Relaxed structures from a DFT study of these cases:
- the A step (close-packed, with a square microfacet) on the (111) surface of NiSi2; fluorite structure, unreconstructed, terrace ending in a whole Si-Ni-Si layer, one layer high, from the vicinal (223) surface with terraces 15.4 Å wide
- the (223) surface of NiSi2; fluorite structure, unreconstructed, terrace ending in a whole Si-Ni-Si layer, vicinal to (111)

They can include metastable forms, forms that only their symmetry keeps from distorting, and reference structures, such as a clean host or a free molecule. Many lattices were held, and may come from another functional.

A slab (26 Ni and 54 Si atoms), relaxed in PBEsol:
80
Lattice="3.8125 0 0 0 15.7194 0 0 0 30.3" pbc="T T F"
Si 2.859 5.653 6.288
Si 0.953 8.956 6.78
Ni 0.953 6.672 7.117
Si 0.953 4.281 7.316
Si 2.859 12.246 7.406
Ni 2.859 9.949 7.657
Si 2.859 7.65 7.967
Si 0.953 15.528 8.019
Ni 0.953 13.214 8.297
Si 2.859 3.064 8.527
Si 0.953 10.903 8.56
Ni 2.859 0.762 8.926
Si 2.859 14.177 9.191
Si 0.953 6.227 9.328
Ni 0.953 3.965 9.722
Si 0.953 1.652 9.904
Si 2.859 9.491 9.903
Ni 2.859 7.186 10.275
Si 0.953 12.741 10.533
Si 2.859 4.862 10.628
Ni 0.953 10.42 10.872
Si 2.859 0.282 11.183
Si 0.953 8.104 11.239
Ni 2.859 13.676 11.501
Si 2.859 11.355 11.842
Si 0.953 3.474 11.943
Ni 0.953 1.162 12.221
Si 2.859 6.698 12.547
Si 0.953 14.578 12.517
Ni 2.859 4.401 12.922
Si 2.859 2.084 13.213
Si 0.953 9.942 13.156
Ni 0.953 7.62 13.523
Si 2.859 13.19 13.794
Si 0.953 5.313 13.89
Ni 2.859 10.874 14.12
Si 0.953 0.693 14.499
Si 2.859 8.557 14.489
Ni 0.953 14.096 14.804
Si 0.953 11.791 15.107
Si 2.859 3.929 15.193
Ni 2.859 1.624 15.496
Si 0.953 7.162 15.811
Si 2.859 15.027 15.801
Ni 0.953 4.845 16.18
Si 2.859 10.406 16.41
Si 0.953 2.529 16.506
Ni 2.859 8.1 16.777
Si 2.859 5.777 17.144
Si 0.953 13.636 17.087
Ni 0.953 11.319 17.378
Si 2.859 1.142 17.783
Si 0.953 9.022 17.753
Ni 2.859 14.557 18.079
Si 2.859 12.245 18.357
Si 0.953 4.365 18.458
Ni 0.953 2.044 18.799
Si 2.859 7.615 19.061
Si 0.953 15.437 19.117
Ni 2.859 5.3 19.428
Si 0.953 10.857 19.672
Si 2.859 2.978 19.767
Ni 0.953 8.533 20.025
Si 0.953 6.228 20.397
Si 2.859 14.068 20.396
Ni 2.859 11.755 20.578
Si 2.859 9.492 20.972
Si 0.953 1.542 21.109
Ni 0.953 14.957 21.374
Si 2.859 4.816 21.74
Si 0.953 12.655 21.773
Ni 2.859 2.505 22.003
Si 2.859 0.191 22.281
Si 0.953 8.07 22.333
Ni 0.953 5.771 22.643
Si 0.953 3.473 22.894
Si 2.859 11.439 22.984
Ni 2.859 9.048 23.183
Si 2.859 6.764 23.52
Si 0.953 10.066 24.012

A slab (19 Ni and 40 Si atoms), relaxed in PBEsol:
59
Lattice="3.8125 0 0 0 15.7194 0 0 0 25.7" pbc="T T F"
Si 0 1.27 6.257
Si 1.906 4.576 6.762
Ni 1.906 2.288 7.084
Si 1.906 15.602 7.252
Si 0 7.863 7.41
Ni 0 5.569 7.651
Si 0 3.266 7.948
Si 1.906 11.129 8.009
Ni 1.906 8.821 8.31
Si 0 14.392 8.476
Si 1.906 6.51 8.57
Ni 0 12.086 8.905
Si 0 9.777 9.208
Si 1.906 1.844 9.293
Ni 1.906 15.294 9.659
Si 0 5.106 9.895
Si 1.906 12.981 9.875
Ni 0 2.802 10.254
Si 1.906 8.345 10.545
Si 0 0.473 10.573
Ni 1.906 6.029 10.881
Si 1.906 3.714 11.236
Si 0 11.6 11.161
Ni 0 9.267 11.526
Si 0 6.943 11.884
Si 1.906 14.8 11.877
Ni 1.906 12.482 12.188
Si 0 2.312 12.52
Si 1.906 10.176 12.533
Ni 0 0 12.85
Si 1.906 5.543 13.167
Si 0 13.408 13.18
Ni 1.906 3.237 13.512
Si 1.906 0.919 13.823
Si 0 8.776 13.816
Ni 0 6.452 14.174
Si 0 4.12 14.539
Si 1.906 12.005 14.464
Ni 1.906 9.691 14.819
Si 0 15.246 15.127
Si 1.906 7.374 15.155
Ni 0 12.917 15.446
Si 1.906 2.739 15.825
Si 0 10.613 15.805
Ni 1.906 0.425 16.041
Si 1.906 13.876 16.407
Si 0 5.942 16.492
Ni 0 3.634 16.795
Si 1.906 9.209 17.13
Si 0 1.327 17.224
Ni 1.906 6.898 17.39
Si 1.906 4.591 17.691
Si 0 12.454 17.752
Ni 0 10.15 18.049
Si 0 7.856 18.29
Si 1.906 0.117 18.448
Ni 1.906 13.432 18.616
Si 1.906 11.143 18.938
Si 0 14.449 19.443

A slab (27 Ni and 54 Si atoms), relaxed in PBEsol:
81
Lattice="3.8125 0 0 0 15.7194 0 0 0 29.7" pbc="T T F"
Si 1.906 7.311 6.178
Ni 1.906 5.034 6.541
Si 1.906 2.75 6.764
Si 0 10.619 6.774
Ni 0 8.341 7.07
Si 0 5.971 7.287
Si 1.906 13.909 7.391
Ni 1.906 11.601 7.661
Si 0 1.465 7.788
Si 1.906 9.279 7.949
Ni 0 14.858 8.29
Si 0 12.55 8.567
Si 1.906 4.583 8.697
Ni 1.906 2.315 9.108
Si 1.906 0.028 9.262
Si 0 7.847 9.278
Ni 0 5.556 9.666
Si 1.906 11.108 9.898
Si 0 3.224 9.993
Ni 1.906 8.782 10.264
Si 0 14.363 10.546
Si 1.906 6.468 10.61
Ni 0 12.038 10.881
Si 0 9.719 11.229
Si 1.906 1.841 11.313
Ni 1.906 15.238 11.584
Si 0 5.079 11.931
Si 1.906 12.943 11.877
Ni 0 2.774 12.297
Si 1.906 8.322 12.547
Si 0 0.452 12.566
Ni 1.906 6.014 12.908
Si 0 11.559 13.17
Si 1.906 3.706 13.254
Ni 0 9.246 13.53
Si 0 6.936 13.878
Si 1.906 14.785 13.862
Ni 1.906 12.468 14.159
Si 1.906 10.166 14.504
Si 0 2.319 14.564
Ni 0 0 14.85
Si 0 13.4 15.136
Si 1.906 5.553 15.196
Ni 1.906 3.251 15.541
Si 1.906 0.934 15.838
Si 0 8.784 15.822
Ni 0 6.473 16.17
Si 1.906 12.014 16.446
Si 0 4.16 16.53
Ni 1.906 9.706 16.792
Si 0 15.268 17.134
Si 1.906 7.397 17.153
Ni 0 12.945 17.403
Si 1.906 2.776 17.823
Si 0 10.64 17.769
Ni 1.906 0.481 18.116
Si 1.906 13.878 18.387
Si 0 6.001 18.471
Ni 0 3.681 18.819
Si 1.906 9.252 19.09
Si 0 1.357 19.154
Ni 1.906 6.937 19.436
Si 0 12.495 19.707
Si 1.906 4.611 19.802
Ni 0 10.163 20.034
Si 0 7.873 20.422
Si 1.906 15.691 20.438
Ni 1.906 13.404 20.592
Si 1.906 11.137 21.003
Si 0 3.169 21.133
Ni 0 0.862 21.41
Si 1.906 6.44 21.751
Si 0 14.254 21.912
Ni 1.906 4.119 22.039
Si 1.906 1.811 22.309
Si 0 9.748 22.413
Ni 0 7.379 22.63
Si 0 5.101 22.926
Si 1.906 12.969 22.936
Ni 1.906 10.685 23.159
Si 1.906 8.409 23.522

A slab (19 Ni and 38 Si atoms), relaxed in PBEsol:
57
Lattice="3.8125 0 0 0 15.7194 0 0 0 24.4" pbc="T T F"
Si 1.906 4.571 6.14
Ni 1.906 2.287 6.487
Si 1.906 0.001 6.699
Si 0 7.87 6.758
Ni 0 5.59 7.036
Si 0 3.224 7.24
Si 1.906 11.146 7.356
Ni 1.906 8.844 7.648
Si 0 14.423 7.735
Si 1.906 6.522 7.926
Ni 0 12.098 8.256
Si 1.906 1.831 8.643
Si 0 9.787 8.559
Ni 1.906 15.279 9.031
Si 0 5.096 9.245
Si 1.906 12.985 9.221
Ni 0 2.802 9.619
Si 0 0.468 9.921
Si 1.906 8.345 9.885
Ni 1.906 6.027 10.234
Si 0 11.59 10.515
Si 1.906 3.714 10.576
Ni 0 9.26 10.875
Si 0 6.941 11.227
Si 1.906 14.786 11.231
Ni 1.906 12.469 11.537
Si 0 2.316 11.879
Si 1.906 10.168 11.882
Ni 0 0 12.2
Si 1.906 5.551 12.518
Si 0 13.403 12.521
Ni 1.906 3.251 12.863
Si 1.906 0.934 13.169
Si 0 8.778 13.173
Ni 0 6.459 13.525
Si 1.906 12.005 13.824
Si 0 4.13 13.885
Ni 1.906 9.692 14.166
Si 1.906 7.374 14.515
Si 0 15.251 14.479
Ni 0 12.918 14.781
Si 1.906 2.734 15.179
Si 0 10.623 15.155
Ni 1.906 0.44 15.369
Si 0 5.932 15.841
Si 1.906 13.889 15.757
Ni 0 3.622 16.144
Si 1.906 9.197 16.474
Si 0 1.296 16.665
Ni 1.906 6.875 16.752
Si 1.906 4.574 17.044
Si 0 12.496 17.16
Ni 0 10.129 17.364
Si 0 7.849 17.642
Si 1.906 -0.001 17.701
Ni 1.906 13.432 17.913
Si 1.906 11.148 18.26

A slab (28 Ni and 54 Si atoms), relaxed in PBEsol:
82
Lattice="3.8125 0 0 0 15.7194 0 0 0 30.3" pbc="T T F"
Si 2.859 5.809 6.116
Ni 2.859 3.612 6.527
Si 0.953 9.006 6.781
Ni 0.953 6.748 7.063
Si 0.953 4.401 7.307
Si 2.859 12.25 7.423
Ni 2.859 9.966 7.67
Si 2.859 7.666 7.954
Si 0.953 15.499 8.045
Ni 0.953 13.198 8.32
Si 2.859 2.995 8.644
Si 0.953 10.899 8.585
Ni 2.859 0.71 8.972
Si 2.859 14.142 9.228
Si 0.953 6.239 9.278
Ni 0.953 3.962 9.679
Si 0.953 1.64 9.9
Si 2.859 9.475 9.911
Ni 2.859 7.167 10.259
Si 2.859 4.856 10.603
Si 0.953 12.719 10.559
Ni 0.953 10.399 10.889
Si 2.859 0.247 11.219
Si 0.953 8.086 11.231
Ni 2.859 13.64 11.535
Si 0.953 3.473 11.922
Si 2.859 11.33 11.869
Ni 0.953 1.16 12.21
Si 2.859 6.697 12.536
Si 0.953 14.568 12.527
Ni 2.859 4.396 12.9
Si 2.859 2.08 13.203
Si 0.953 9.936 13.175
Ni 0.953 7.618 13.517
Si 2.859 13.178 13.823
Si 0.953 5.314 13.864
Ni 2.859 10.865 14.149
Si 0.953 0.693 14.497
Si 2.859 8.551 14.493
Ni 0.953 14.098 14.811
Si 0.953 11.79 15.124
Si 2.859 3.929 15.176
Ni 2.859 1.622 15.489
Si 0.953 7.169 15.807
Si 2.859 15.026 15.803
Ni 0.953 4.854 16.151
Si 2.859 10.406 16.436
Si 0.953 2.541 16.477
Ni 2.859 8.102 16.783
Si 2.859 5.783 17.125
Si 0.953 13.639 17.097
Ni 0.953 11.323 17.4
Si 2.859 1.152 17.773
Si 0.953 9.022 17.764
Ni 2.859 14.56 18.09
Si 0.953 4.389 18.431
Si 2.859 12.246 18.378
Ni 0.953 2.079 18.765
Si 2.859 7.633 19.069
Si 0.953 15.473 19.081
Ni 2.859 5.321 19.411
Si 2.859 3 19.741
Si 0.953 10.864 19.697
Ni 0.953 8.552 20.041
Si 0.953 6.244 20.389
Si 2.859 14.08 20.4
Ni 2.859 11.757 20.621
Si 2.859 9.48 21.022
Si 0.953 1.577 21.072
Ni 0.953 15.009 21.328
Si 2.859 4.82 21.715
Si 0.953 12.724 21.656
Ni 2.859 2.521 21.98
Si 2.859 0.221 22.255
Si 0.953 8.054 22.346
Ni 0.953 5.754 22.63
Si 0.953 3.469 22.877
Si 2.859 11.318 22.993
Ni 2.859 8.971 23.237
Si 2.859 6.714 23.519
Ni 0.953 12.107 23.773
Si 0.953 9.91 24.184

A slab (20 Ni and 38 Si atoms), relaxed in PBEsol:
58
Lattice="3.8125 0 0 0 15.7194 0 0 0 25.1" pbc="T T F"
Si 2.859 3.09 6.12
Ni 2.859 0.889 6.532
Si 0.953 6.274 6.801
Ni 0.953 4.018 7.08
Si 0.953 1.673 7.321
Si 2.859 9.504 7.427
Ni 2.859 7.228 7.692
Si 2.859 4.922 7.981
Si 0.953 12.747 8.001
Ni 0.953 10.453 8.316
Si 2.859 0.259 8.641
Si 0.953 8.154 8.616
Ni 2.859 13.685 8.93
Si 2.859 11.397 9.223
Si 0.953 3.493 9.294
Ni 0.953 1.211 9.693
Si 2.859 6.726 9.935
Si 0.953 14.603 9.873
Ni 2.859 4.417 10.283
Si 2.859 2.1 10.635
Si 0.953 9.965 10.562
Ni 0.953 7.643 10.917
Si 2.859 13.203 11.182
Si 0.953 5.322 11.271
Ni 2.859 10.885 11.537
Si 0.953 0.708 11.927
Si 2.859 8.566 11.901
Ni 0.953 14.1 12.168
Si 0.953 11.797 12.539
Si 2.859 3.922 12.561
Ni 2.859 1.619 12.932
Si 0.953 7.154 13.199
Si 2.859 15.012 13.173
Ni 0.953 4.835 13.563
Si 2.859 10.397 13.829
Si 0.953 2.516 13.918
Ni 2.859 8.076 14.183
Si 2.859 5.754 14.538
Si 0.953 13.619 14.465
Ni 0.953 11.302 14.817
Si 2.859 1.117 15.227
Si 0.953 8.994 15.165
Ni 2.859 14.508 15.407
Si 2.859 12.226 15.806
Si 0.953 4.322 15.877
Ni 0.953 2.035 16.17
Si 2.859 7.565 16.484
Si 0.953 15.461 16.459
Ni 2.859 5.266 16.784
Si 2.859 2.972 17.099
Si 0.953 10.797 17.119
Ni 0.953 8.491 17.408
Si 0.953 6.215 17.673
Si 2.859 14.047 17.779
Ni 2.859 11.702 18.02
Si 2.859 9.446 18.299
Ni 0.953 14.83 18.568
Si 0.953 12.63 18.98
